Relaxed surfaces of NiV3O6 (R-3)

Miller indices refer to the conventional cell with roughly a = 4.9 Å, c = 27.8 Å. A slab's termination, or an adsorbate's site, needn't be the most stable one. Unless it was free, the lattice is the bulk crystal's, which may come from another functional.

A (0001) slab (4 Ni, 24 O and 12 V atoms, net moment 12 μB), relaxed in r2SCAN:
40
Lattice="4.9276 0 0 -2.4638 4.2675 0 0 0 32.6585" pbc="T T F"
Ni 0 0 7.711
O 0.847 1.519 8.289
O -1.571 2.775 8.289
O 0.725 4.241 8.289
V 2.464 1.422 9.131
V 0 2.845 9.429
O 1.7 0.086 10.534
O 4.003 1.429 10.534
O 1.689 2.752 10.534
V 0 0 11.484
V 2.464 1.422 11.893
O 3.395 0.002 12.842
O 0.769 1.326 12.842
O 3.228 2.939 12.842
V 0 2.845 13.863
V 0 0 14.29
O -0.745 1.478 15.11
O 1.557 2.883 15.11
O -0.811 4.174 15.11
Ni 2.464 1.422 16.094
Ni 0 2.845 16.564
O 3.275 0.093 17.548
O 0.907 1.384 17.548
O 3.209 2.79 17.548
V 0 0 18.369
V 2.464 1.422 18.796
O -0.764 1.329 19.816
O 1.695 2.941 19.816
O -0.931 4.265 19.816
V 0 2.845 20.766
V 0 0 21.174
O 0.775 1.515 22.124
O -1.539 2.838 22.124
O 0.764 4.181 22.124
V 2.464 1.422 23.23
V 0 2.845 23.527
O 1.739 0.026 24.369
O 4.035 1.493 24.369
O 1.617 2.748 24.369
Ni 0 0 24.947

A (0 1 -1 11) slab (10 Ni, 60 O and 30 V atoms, net moment 30 μB), relaxed in r2SCAN:
100
Lattice="4.9276 0 0 2.4638 18.1945 0 0 0 26.9413" pbc="T T F"
O 5.841 9.181 7.326
O 4.004 12.745 7.846
O 3.264 8.17 7.928
Ni 2.488 6.515 8.298
V 2.426 9.869 8.412
O 1.655 11.687 8.47
V 4.967 8.474 8.569
O 5.616 6.716 8.756
O 3.022 15.296 8.945
V 2.509 13.417 8.964
V 4.873 12.064 9.107
O 4.149 10.238 9.258
O 4.263 0.508 9.479
O 3.303 5.367 9.487
O 5.638 13.833 9.727
V 2.419 17.047 9.667
O 1.499 9.058 9.936
V 4.712 15.532 9.997
O 4.196 17.379 9.99
O 0.784 4.127 10.111
Ni 4.905 2.377 10.169
V 4.919 5.968 10.383
O 3.38 12.683 10.439
Ni 2.567 0.885 10.485
O 4.14 7.864 10.603
O 3.159 2.822 10.889
V 2.344 4.577 10.853
O 6.406 16.265 10.965
V 4.896 9.694 11.107
O 5.66 11.495 11.121
O 1.661 6.419 11.42
V 2.469 8.234 11.444
O 0.975 1.584 11.606
V 4.947 13.337 11.661
O 4.165 15.121 11.724
O 3.21 10.096 11.948
V 2.413 11.916 12.043
O 3.985 5.29 12.083
O 3.292 0.539 12.331
Ni 4.961 16.947 12.343
O 6.573 13.698 12.448
Ni 2.422 15.496 12.584
V 2.483 2.328 12.719
O 5.846 8.913 12.651
O 1.694 4.148 12.79
V 4.962 0.885 13.1
O 3.98 12.586 13.08
O 3.221 17.369 13.112
V 2.482 5.947 13.288
O 3.197 7.781 13.319
O 4.195 2.762 13.622
V 4.91 4.596 13.654
V 2.429 9.658 13.842
O 1.707 11.368 13.829
O 5.875 16.152 13.862
O 5.698 6.394 14.151
V 4.908 8.215 14.222
O 1.546 1.629 14.291
Ni 2.505 13.241 14.358
O 3.282 15.039 14.494
O 4.1 10.004 14.61
Ni 4.894 11.79 14.598
O 3.407 5.253 14.858
V 2.515 16.822 14.899
O 4.182 0.446 14.994
O 5.69 13.616 15.218
O 1.489 8.958 15.335
V 4.908 15.4 15.281
V 4.923 2.309 15.497
O 0.803 4.124 15.521
V 2.496 0.849 15.835
O 4.196 17.243 15.82
O 3.45 12.472 15.976
V 5.048 5.966 16.089
O 4.232 7.721 16.052
O 3.251 2.679 16.338
Ni 4.825 9.658 16.457
O 6.475 16.054 16.502
V 2.473 4.574 16.559
O 1.68 6.416 16.831
Ni 2.487 8.166 16.772
V 5.143 13.205 16.944
O 0.965 1.484 17.005
O 5.659 11.359 16.952
O 4.217 14.904 17.215
V 2.509 11.691 17.275
O 4.089 5.176 17.454
O 3.129 10.035 17.462
O 3.243 0.305 17.683
V 4.982 16.674 17.834
O 1.906 13.441 17.996
V 2.419 15.32 17.977
O 1.776 3.827 18.185
V 2.424 2.068 18.372
V 4.966 0.674 18.529
O 3.273 17.051 18.472
Ni 4.904 4.028 18.643
O 4.128 2.373 19.013
O 5.851 15.993 19.095
O 1.55 1.362 19.616

A (10-14) slab (6 Ni, 36 O and 18 V atoms, net moment 18 μB), relaxed in r2SCAN:
60
Lattice="4.9276 0 0 0 10.8892 0 0 0 24.2324" pbc="T T F"
O 0.8 8.363 7.221
O 0.826 2.818 7.444
O 1.616 5.514 7.369
O 1.619 0.116 7.472
Ni 2.419 7.369 7.811
V 2.38 1.877 7.859
V 0.164 4.648 7.891
V 0.252 9.848 7.861
O 4.001 0.7 8.328
O 3.411 3.468 8.341
O 3.995 6.127 8.393
O 3.434 8.995 8.377
V 4.9 2.242 9.138
V 2.462 5.082 9.147
Ni 4.902 7.66 9.216
V 2.552 10.428 9.203
O 1.705 1.438 9.636
O 0.766 4.135 9.647
O 1.716 6.858 9.642
O 0.851 9.609 9.588
O 4.134 2.288 10.948
O 3.235 10.472 10.889
O 3.239 4.991 10.953
O 4.118 7.678 11.011
V 4.922 4.11 11.439
V 2.449 6.91 11.38
Ni 0.004 9.588 11.393
V 2.461 1.371 11.465
O 0.918 0.3 12.109
O 1.528 2.975 12.127
O 0.936 5.684 12.105
O 1.546 8.359 12.124
V 2.47 4.55 12.793
V 0.003 7.289 12.768
Ni 2.46 9.961 12.84
V 0.015 1.75 12.852
O 3.274 0.981 13.222
O 4.152 3.668 13.279
O 3.258 6.372 13.285
O 4.156 9.077 13.344
O 0.748 1.801 14.591
O 1.697 4.524 14.585
O 0.759 7.221 14.597
O 1.613 9.939 14.645
Ni 2.489 0.999 15.017
V 4.839 9.121 15.03
V 0.002 3.577 15.086
V 2.492 6.417 15.094
O 3.397 2.533 15.839
O 3.98 5.191 15.891
O 3.391 7.959 15.905
O 3.957 10.554 15.855
V 2.3 4.012 16.342
Ni 0.045 1.29 16.422
V 0.084 6.783 16.374
V 2.212 9.701 16.371
O 1.638 5.841 16.788
O 0.845 8.543 16.761
O 0.848 3.145 16.863
O 1.664 0.296 17.011

A (01-18) slab (8 Ni, 48 O and 24 V atoms, net moment 24 μB), relaxed in r2SCAN:
80
Lattice="4.9276 0 0 0 14.6868 0 0 0 25.3385" pbc="T T F"
O 1.506 2.258 7.353
O 3.379 13.295 7.386
O 4.184 8.276 7.991
O 0.607 4.945 8.109
O 4.096 1.249 8.161
O 0.8 12.371 8.152
V 4.918 3.096 8.317
V 4.872 14.155 8.347
V 4.869 6.789 8.514
Ni 0.029 10.688 8.552
V 2.383 1.78 8.709
V 2.494 12.785 8.719
O 1.708 7.199 8.839
O 3.175 3.631 9.025
Ni 2.593 8.986 8.956
V 2.262 5.38 9.082
O 3.152 10.989 9.063
O 1.678 14.666 9.103
O 0.932 2.595 9.931
O 3.953 6.243 9.938
O 0.984 9.873 9.965
O 3.96 13.595 9.978
O 3.202 1.54 10.787
O 1.708 5.201 10.841
O 3.286 8.925 10.838
O 1.691 12.586 10.819
V 2.47 3.431 11.047
V 2.457 10.762 10.977
V 2.438 14.46 11.029
Ni 2.487 7.156 11.14
V 4.895 2.119 11.619
Ni 4.896 5.738 11.636
V 0.022 9.372 11.566
V 0.008 13.106 11.61
O 4.106 3.931 11.742
O 0.757 0.313 11.811
O 4.179 11.295 11.805
O 0.756 7.683 11.868
O 1.521 2.936 12.577
O 1.536 10.292 12.645
O 3.391 13.928 12.694
O 3.406 6.598 12.761
O 4.171 1.851 13.471
O 4.171 9.221 13.527
O 0.749 12.925 13.533
O 0.821 5.603 13.597
Ni 0.031 3.796 13.702
V 0.032 7.415 13.72
V 4.919 11.114 13.728
V 4.906 0.162 13.773
Ni 2.44 2.378 14.199
V 2.458 6.102 14.292
V 2.489 9.761 14.309
V 2.47 13.459 14.362
O 1.642 0.609 14.501
O 3.219 4.333 14.497
O 3.236 11.634 14.52
O 1.725 7.993 14.551
O 0.975 3.29 15.401
O 3.996 6.939 15.407
O 0.967 10.626 15.361
O 3.944 14.348 15.374
O 3.25 9.555 16.235
V 2.666 4.154 16.257
O 1.753 5.903 16.313
O 1.776 13.231 16.276
Ni 2.335 0.548 16.382
O 3.219 2.335 16.5
V 2.544 7.754 16.629
V 2.434 11.435 16.619
V 0.058 2.745 16.824
Ni 4.899 13.532 16.786
V 0.01 6.438 17.022
V 0.056 10.065 16.991
O 4.32 4.589 17.229
O 0.832 8.285 17.178
O 4.128 11.85 17.186
O 0.744 1.258 17.348
O 3.421 7.276 17.985
O 1.549 10.926 17.952
